Relaxed point defects in TiAl3 (Pm-3m)

Each is one defect in a periodic cell, named by the atoms that it adds and removes. Nearby atoms may have rearranged, and its site needn't be the most stable one. Unless it was free, the lattice is the bulk crystal's, which may come from another functional.

One interstitial O atom (Al48OTi16), relaxed in PBEsol with the lattice free:
65
Lattice="-7.9224 -7.9224 0.0104 -0.0104 7.9224 7.9224 -15.8345 -15.8345 -15.8345" pbc="T T T"
O -14.765 -14.759 -14.757
Al -17.814 -15.836 -13.848
Al -17.834 -17.828 -11.872
Ti -19.801 -15.84 -11.861
Al -17.836 -13.859 -11.859
Ti -11.885 -11.879 -11.877
Ti -15.876 -15.87 -11.774
Al -13.878 -13.872 -11.845
Al -21.789 -15.836 -9.874
Al -17.828 -15.841 -9.887
Al -19.799 -13.859 -9.895
Al -15.843 -13.857 -9.873
Al -13.864 -11.885 -9.89
Al -11.89 -9.905 -9.904
Al -17.814 -13.857 -7.903
Al -13.864 -13.858 -7.9
Ti -15.862 -11.868 -7.922
Ti -11.879 -11.873 -7.916
Al -13.866 -9.885 -7.912
Al -9.905 -9.899 -7.917
Ti -11.792 -7.948 -7.946
Ti -7.935 -7.928 -7.927
Al -17.831 -11.885 -5.923
Al -13.873 -11.881 -5.932
Al -15.853 -9.885 -5.926
Al -11.877 -9.907 -5.935
Al -13.813 -8.024 -5.872
Al -9.891 -7.915 -5.933
Al -11.863 -5.95 -5.948
Al -7.918 -5.935 -5.934
Al -9.916 -9.91 -3.971
Al -9.908 -5.935 -3.962
Al -5.95 -5.944 -3.957
Ti -3.965 -3.958 -3.957
Al -13.876 -9.907 -3.936
Ti -11.878 -7.92 -3.938
Ti -7.94 -7.934 -3.944
Ti -7.934 -3.95 -3.949
Al -13.873 -7.915 -1.951
Al -9.945 -7.929 -2.004
Al -11.902 -5.935 -1.968
Al -7.93 -5.938 -1.961
Al -9.922 -3.961 -1.981
Al -5.953 -3.948 -1.983
Al -7.935 -1.977 -1.975
Al -3.99 -1.988 -1.986
Al -5.891 -5.884 -0.1
Ti -0.138 -0.131 -0.13
Al -9.902 -5.938 0.01
Ti -7.964 -3.863 -0.024
Ti -3.956 -3.95 0.004
Al -5.951 -1.963 0.009
Al -2.022 -2.016 -0.005
Ti -3.962 -0.011 -0.01
Al -9.924 -3.948 1.987
Al -5.966 -3.935 1.974
Al -7.931 -1.963 1.99
Al -3.98 -1.98 1.989
Al -5.952 0.011 1.989
Al -3.975 1.978 1.98
Al -0.118 2.038 2.04
Al -5.952 -1.98 3.961
Ti -0.014 3.973 3.974
Al -2.004 3.939 5.936
Al -0.023 5.906 5.908
